Relaxed structures: Zn(0001) on Al-ended Ti2AlC(0001) (211 MAX structure)

The metal film is strained to fit the substrate, and the learned potential PET-MAD placed it. DFT then relaxed the substrate's upper half and the film's two nearest planes, with the rest of the film rigid.

The strained film alone (36 Zn atoms), relaxed in r2SCAN+rVV10:
36
Lattice="-1.5247 7.9226 0 -7.6235 2.6409 0 0 0 31.5387" pbc="T T F"
Zn -1.076 0.632 19.043
Zn -3.623 1.512 19.013
Zn -6.158 2.389 19.01
Zn -1.589 3.269 19.02
Zn -4.13 4.149 19.009
Zn -6.668 5.03 19.018
Zn -2.096 5.908 19.042
Zn -4.642 6.793 19.039
Zn -7.18 7.673 19.02
Zn -0.578 2.1 21.328
Zn -3.119 2.981 21.333
Zn -5.658 3.864 21.333
Zn -1.087 4.743 21.328
Zn -3.623 5.625 21.329
Zn -6.166 6.505 21.328
Zn -1.594 7.386 21.328
Zn -4.135 8.263 21.329
Zn -6.678 9.146 21.332
Zn -1.082 0.632 23.584
Zn -3.623 1.512 23.584
Zn -6.164 2.392 23.584
Zn -1.59 3.273 23.584
Zn -4.132 4.153 23.584
Zn -6.673 5.033 23.584
Zn -2.099 5.914 23.584
Zn -4.64 6.794 23.584
Zn -7.181 7.674 23.584
Zn -0.574 2.099 25.955
Zn -3.115 2.979 25.955
Zn -5.656 3.86 25.955
Zn -1.082 4.74 25.955
Zn -3.623 5.62 25.955
Zn -6.164 6.5 25.955
Zn -1.59 7.381 25.955
Zn -4.131 8.261 25.955
Zn -6.673 9.141 25.955

The substrate's slab alone (14 Al, 14 C and 28 Ti atoms), relaxed in r2SCAN+rVV10:
56
Lattice="-1.5247 7.9226 0 -7.6235 2.6409 0 0 0 31.5387" pbc="T T F"
Ti -3.05 1.761 5.5
Ti -7.624 4.401 5.5
Ti -4.575 4.401 5.5
Ti -1.525 4.401 5.5
Ti -6.099 7.042 5.5
Ti -3.05 7.042 5.5
Ti -7.624 9.683 5.5
C -0.001 0 6.618
C -4.575 2.641 6.618
C -1.525 2.641 6.618
C -6.099 5.281 6.618
C -3.05 5.281 6.618
C -7.624 7.922 6.618
C -4.575 7.922 6.618
Ti -1.525 0.88 7.792
Ti -6.099 3.52 7.792
Ti -3.05 3.52 7.792
Ti -7.624 6.161 7.792
Ti -4.575 6.161 7.792
Ti -1.525 6.161 7.792
Ti -6.099 8.802 7.792
Al -3.049 1.761 10.059
Al -7.623 4.401 10.059
Al -4.574 4.401 10.059
Al -1.525 4.401 10.059
Al -6.099 7.042 10.059
Al -3.049 7.042 10.059
Al -7.623 9.683 10.059
Ti -1.525 0.88 12.334
Ti -6.099 3.521 12.334
Ti -3.049 3.521 12.334
Ti -7.623 6.162 12.334
Ti -4.574 6.162 12.334
Ti -1.525 6.162 12.334
Ti -6.099 8.803 12.334
C 0 0 13.472
C -4.574 2.641 13.472
C -1.525 2.641 13.472
C -6.099 5.282 13.472
C -3.05 5.282 13.472
C -7.624 7.923 13.472
C -4.574 7.923 13.472
Ti -3.05 1.761 14.634
Ti -7.624 4.402 14.634
Ti -4.575 4.402 14.634
Ti -1.525 4.402 14.634
Ti -6.099 7.043 14.634
Ti -3.05 7.043 14.634
Ti -7.624 9.683 14.634
Al -1.525 0.88 16.864
Al -6.099 3.521 16.864
Al -3.05 3.521 16.864
Al -7.624 6.162 16.864
Al -4.574 6.162 16.864
Al -1.525 6.162 16.864
Al -6.099 8.803 16.864

The strained film alone (36 Zn atoms), relaxed in r2SCAN+rVV10:
36
Lattice="-1.5247 7.9226 0 -7.6235 2.6409 0 0 0 31.5387" pbc="T T F"
Zn -1.086 0.641 19.229
Zn -3.628 1.522 19.229
Zn -6.169 2.402 19.229
Zn -1.595 3.282 19.229
Zn -4.136 4.162 19.229
Zn -6.677 5.043 19.229
Zn -2.103 5.923 19.229
Zn -4.644 6.803 19.229
Zn -7.185 7.684 19.229
Zn -0.571 2.103 21.575
Zn -3.112 2.983 21.575
Zn -5.653 3.864 21.575
Zn -1.079 4.744 21.575
Zn -3.621 5.624 21.575
Zn -6.162 6.505 21.575
Zn -1.588 7.385 21.575
Zn -4.129 8.265 21.575
Zn -6.67 9.145 21.575
Zn -1.083 0.638 23.849
Zn -3.624 1.518 23.849
Zn -6.166 2.398 23.849
Zn -1.591 3.279 23.849
Zn -4.133 4.159 23.849
Zn -6.674 5.039 23.849
Zn -2.1 5.919 23.849
Zn -4.641 6.8 23.849
Zn -7.182 7.68 23.849
Zn -0.575 2.105 26.219
Zn -3.116 2.985 26.219
Zn -5.657 3.865 26.219
Zn -1.083 4.746 26.219
Zn -3.624 5.626 26.219
Zn -6.165 6.506 26.219
Zn -1.591 7.387 26.219
Zn -4.133 8.267 26.219
Zn -6.674 9.147 26.219
